Relaxed crystal structures

NdSbO4 (P21/c), relaxed in r2SCAN+rVV10:
{"group": "P2_1/c", "cell": {"a": 7.638, "b": 5.509, "c": 7.654, "beta": 100.3}, "sites": [["Nd", "4e", 0.1509, 0.2264, 0.4], ["Sb", "4e", 0.3364, 0.731, 0.1986], ["O", "4e", 0.1198, 0.5224, 0.173], ["O", "4e", 0.1713, 0.5047, 0.6296], ["O", "4e", 0.3336, 0.641, 0.9451], ["O", "4e", 0.4393, 0.0893, 0.7979]]}

NdMoBO6 (P21), relaxed in r2SCAN+rVV10:
{"group": "P2_1", "cell": {"a": 5.927, "b": 4.08, "c": 10.114, "beta": 115.85}, "sites": [["Nd", "2a", 0.5543, 0, 0.1962], ["B", "2a", 0.119, 0.417, 0.0017], ["Mo", "2a", 0.1415, 0.4334, 0.3547], ["O", "2a", 0.3321, 0.5212, 0.0036], ["O", "2a", 0.1017, 0.0892, 0.0341], ["O", "2a", 0.807, 0.5132, 0.2531], ["O", "2a", 0.3405, 0.5223, 0.2671], ["O", "2a", 0.2769, 0.5178, 0.5434], ["O", "2a", 0.1179, 1.0055, 0.339]]}

NdAlTeO6 (P312), relaxed in r2SCAN+rVV10:
{"group": "P312", "cell": {"a": 5.045, "c": 5.103}, "sites": [["Nd", "1a", 0, 0, 0], ["Al", "1d", "1/3", "2/3", 0.5], ["Te", "1f", "2/3", "1/3", 0.5], ["O", "6l", 0.3726, -0.002, 0.2909]]}

Nd2TiNb2O10 (P21/c), relaxed in r2SCAN+rVV10:
{"group": "P2_1/c", "cell": {"a": 12.449, "b": 5.196, "c": 5.31, "beta": 102.2}, "sites": [["Ti", "2a", 0, 0, 0], ["Nd", "4e", 0.1806, 0.9948, 0.5831], ["Nb", "4e", 0.3836, 0.0104, 0.1838], ["O", "4e", 0.1577, -0.0358, 0.0818], ["O", "4e", -0.0126, 0.6788, 0.813], ["O", "4e", 0.3282, 0.7559, 0.9018], ["O", "4e", 0.3065, 0.2452, 0.4006], ["O", "4e", 0.5184, 0.8525, 0.2521]]}

Nd2MgMo2O10 (P21/c), relaxed in r2SCAN+rVV10:
{"group": "P2_1/c", "cell": {"a": 12.657, "b": 5.42, "c": 5.595, "beta": 103.89}, "sites": [["Mg", "2a", 0, 0, 0], ["Nd", "4e", 0.1448, 0.9927, 0.6337], ["Mo", "4e", 0.3305, 0.0067, 0.2242], ["O", "4e", 0.1682, 0.076, 0.0671], ["O", "4e", 0.0228, 0.6992, 0.813], ["O", "4e", 0.2817, 0.7153, 0.9293], ["O", "4e", 0.3363, 0.2836, 0.4011], ["O", "4e", 0.4587, 0.9121, 0.2427]]}

NdTaO4 (P21/c), relaxed in r2SCAN+rVV10:
{"group": "P2_1/c", "cell": {"a": 7.569, "b": 5.478, "c": 7.703, "beta": 99.94}, "sites": [["Nd", "4e", 0.1526, 0.2241, 0.3997], ["Ta", "4e", 0.3342, 0.7312, 0.1948], ["O", "4e", 0.1161, 0.5133, 0.1691], ["O", "4e", 0.1672, 0.5105, 0.6301], ["O", "4e", 0.3344, 0.6497, 0.9438], ["O", "4e", 0.4402, 0.0926, 0.8]]}

NdTaO4 (Cmc21), relaxed in r2SCAN+rVV10:
{"group": "Cmc2_1", "cell": {"a": 3.916, "b": 14.48, "c": 5.582}, "sites": [["Nd", "4a", 0, 0.1718, 0.172], ["Ta", "4a", 0, 0.414, 0.2248], ["O", "4a", 0, 0.2985, 0.4319], ["O", "4a", 0, 0.3359, 0.9541], ["O", "4a", 0, 0.4662, 0.5769], ["O", "4a", 0, 0.9131, 0.2626]]}

NdNbO4 (Cmc21), relaxed in r2SCAN+rVV10:
{"group": "Cmc2_1", "cell": {"a": 3.906, "b": 14.407, "c": 5.619}, "sites": [["Nd", "4a", 0, 0.1705, 0.172], ["Nb", "4a", 0, 0.4139, 0.2258], ["O", "4a", 0, 0.2975, 0.4355], ["O", "4a", 0, 0.3367, 0.9591], ["O", "4a", 0, 0.4652, 0.5889], ["O", "4a", 0, 0.9138, 0.273]]}

LaTaO4 (Cmc21), relaxed in r2SCAN+rVV10:
{"group": "Cmc2_1", "cell": {"a": 3.949, "b": 14.58, "c": 5.633}, "sites": [["La", "4a", 0, 0.1694, 0.172], ["Ta", "4a", 0, 0.4143, 0.2185], ["O", "4a", 0, 0.3002, 0.4243], ["O", "4a", 0, 0.3363, 0.9504], ["O", "4a", 0, 0.468, 0.5633], ["O", "4a", 0, 0.9144, 0.2496]]}

SmTaO4 (Cmc21), relaxed in r2SCAN+rVV10:
{"group": "Cmc2_1", "cell": {"a": 3.893, "b": 14.603, "c": 5.501}, "sites": [["Sm", "4a", 0, 0.1784, 0.172], ["Ta", "4a", 0, 0.4144, 0.2278], ["O", "4a", 0, 0.2983, 0.44], ["O", "4a", 0, 0.3347, 0.9548], ["O", "4a", 0, 0.4678, 0.5792], ["O", "4a", 0, 0.9092, 0.2701]]}

LaNd2Ta3O12 (Cmc21), relaxed in r2SCAN+rVV10:
{"group": "Cmc2_1", "cell": {"a": 11.78, "b": 14.523, "c": 5.597}, "sites": [["La", "4a", 0, 0.1676, 0.172], ["Nd", "8b", 0.3343, 0.1729, 0.1617], ["Ta", "4a", 0, 0.4144, 0.2142], ["Ta", "8b", 0.3321, 0.4139, 0.2163], ["O", "4a", 0, 0.2982, 0.4228], ["O", "8b", 0.3347, 0.2996, 0.4221], ["O", "4a", 0, 0.3381, 0.9424], ["O", "8b", 0.3289, 0.3351, 0.9472], ["O", "4a", 0, 0.4666, 0.5672], ["O", "8b", 0.3318, 0.4671, 0.5639], ["O", "4a", 0, 0.9147, 0.2411], ["O", "8b", 0.334, 0.9127, 0.2558]]}

LaNd2Ta3O12 (Cmc21), relaxed in r2SCAN:
{"group": "Cmc2_1", "cell": {"a": 11.793, "b": 14.685, "c": 5.608}, "sites": [["La", "4a", 0, 0.1693, 0.172], ["Nd", "8b", 0.3345, 0.1759, 0.1614], ["Ta", "4a", 0, 0.4151, 0.2144], ["Ta", "8b", 0.3321, 0.4145, 0.2167], ["O", "4a", 0, 0.2989, 0.4234], ["O", "8b", 0.3345, 0.3006, 0.424], ["O", "4a", 0, 0.3387, 0.9437], ["O", "8b", 0.3284, 0.3353, 0.9488], ["O", "4a", 0, 0.4683, 0.5643], ["O", "8b", 0.3339, 0.469, 0.561], ["O", "4a", 0, 0.912, 0.2414], ["O", "8b", 0.3338, 0.9121, 0.2583]]}

BaNd2NiO5 (Immm), relaxed in r2SCAN+rVV10:
{"group": "Immm", "cell": {"a": 3.819, "b": 5.912, "c": 11.66}, "sites": [["Ni", "2a", 0, 0, 0], ["Ba", "2c", 0.5, 0.5, 0], ["Nd", "4j", 0.5, 0, 0.2021], ["O", "8l", 0, 0.2415, 0.1431], ["O", "2b", 0.5, 0, 0]]}

Nd2MoO6 (I41/acd), relaxed in r2SCAN+rVV10:
{"group": "I4_1/acd", "origin": 2, "cell": {"a": 5.666, "c": 31.611}, "sites": [["Nd", "16d", 0, 0.25, 0.2118], ["Mo", "8a", 0, 0.25, 0.375], ["O", "16e", 0.2559, 0, 0.25], ["O", "32g", 0.1725, 0.4198, 0.411]]}

NdTaO4 (Pnma), relaxed in r2SCAN+rVV10:
{"group": "Pnma", "cell": {"a": 5.869, "b": 3.845, "c": 14.275}, "sites": [["Nd", "4c", 0.1115, 0.25, 0.1105], ["Ta", "4c", 0.6507, 0.75, 0.1557], ["O", "4c", 0.8724, 0.75, 0.0516], ["O", "4c", 0.3794, 0.75, 0.0916], ["O", "4c", 0.0158, 0.75, 0.2197], ["O", "4c", 0.7082, 0.25, 0.1708]]}

La2Nd3Ta5O20 (Cmc21), relaxed in r2SCAN+rVV10:
{"group": "Cmc2_1", "cell": {"a": 19.635, "b": 14.527, "c": 5.603}, "sites": [["Nd", "4a", 0, 0.1707, 0.168], ["Nd", "8b", 0.1997, 0.1732, 0.1682], ["La", "8b", 0.3993, 0.1689, 0.1756], ["Ta", "4a", 0, 0.4133, 0.2205], ["Ta", "8b", 0.2011, 0.4149, 0.2228], ["Ta", "8b", 0.4006, 0.414, 0.22], ["O", "4a", 0, 0.2991, 0.4258], ["O", "8b", 0.2007, 0.2998, 0.4264], ["O", "8b", 0.3984, 0.2988, 0.43], ["O", "4a", 0, 0.3341, 0.9522], ["O", "8b", 0.2034, 0.3363, 0.9541], ["O", "8b", 0.3982, 0.3374, 0.9487], ["O", "4a", 0, 0.468, 0.5647], ["O", "8b", 0.1992, 0.4664, 0.5712], ["O", "8b", 0.4065, 0.4674, 0.5713], ["O", "4a", 0, 0.9036, 0.2534], ["O", "8b", 0.199, 0.9185, 0.2662], ["O", "8b", 0.3995, 0.9135, 0.248]]}

LaNd2Ta3O12 (P21), relaxed in r2SCAN+rVV10:
{"group": "P2_1", "cell": {"a": 9.488, "b": 5.521, "c": 18.935, "beta": 104.47}, "sites": [["La", "2a", 0.1653, 0, 0.1733], ["La", "2a", 0.1833, 0.9538, 0.6573], ["Nd", "2a", 0.1461, 0.45, 0.0113], ["Nd", "2a", 0.1708, 0.505, 0.494], ["Nd", "2a", 0.4782, 0.4472, 0.6774], ["Nd", "2a", 0.4949, 0.0103, 0.8417], ["Ta", "2a", 0.0794, 0.0051, 0.3746], ["Ta", "2a", 0.0819, 0.011, 0.874], ["Ta", "2a", 0.254, 0.5116, 0.7934], ["Ta", "2a", 0.255, 0.5047, 0.2945], ["Ta", "2a", 0.4118, 0.0091, 0.0399], ["Ta", "2a", 0.4153, 0.0088, 0.5406], ["O", "2a", 0.006, 0.23, 0.5949], ["O", "2a", 0.0131, 0.7437, 0.9248], ["O", "2a", 0.0172, 0.7069, 0.5601], ["O", "2a", 0.0362, 0.7208, 0.0781], ["O", "2a", 0.0803, 0.4338, 0.2104], ["O", "2a", 0.093, 0.5887, 0.7054], ["O", "2a", 0.108, 0.3296, 0.8275], ["O", "2a", 0.1602, 0.8371, 0.303], ["O", "2a", 0.1677, 0.3433, 0.3656], ["O", "2a", 0.2289, 0.8324, 0.8397], ["O", "2a", 0.2434, 0.1016, 0.961], ["O", "2a", 0.2549, 0.9258, 0.4559], ["O", "2a", 0.2952, 0.2206, 0.5875], ["O", "2a", 0.3176, 0.2141, 0.1059], ["O", "2a", 0.3241, 0.7325, 0.0688], ["O", "2a", 0.3264, 0.2443, 0.7443], ["O", "2a", 0.3382, 0.2201, 0.2686], ["O", "2a", 0.3464, 0.7412, 0.5907], ["O", "2a", 0.3534, 0.701, 0.2287], ["O", "2a", 0.3763, 0.7207, 0.748], ["O", "2a", 0.413, 0.4254, 0.8789], ["O", "2a", 0.423, 0.6007, 0.3733], ["O", "2a", 0.437, 0.3309, 0.4931], ["O", "2a", 0.4936, 0.844, 0.9678]]}
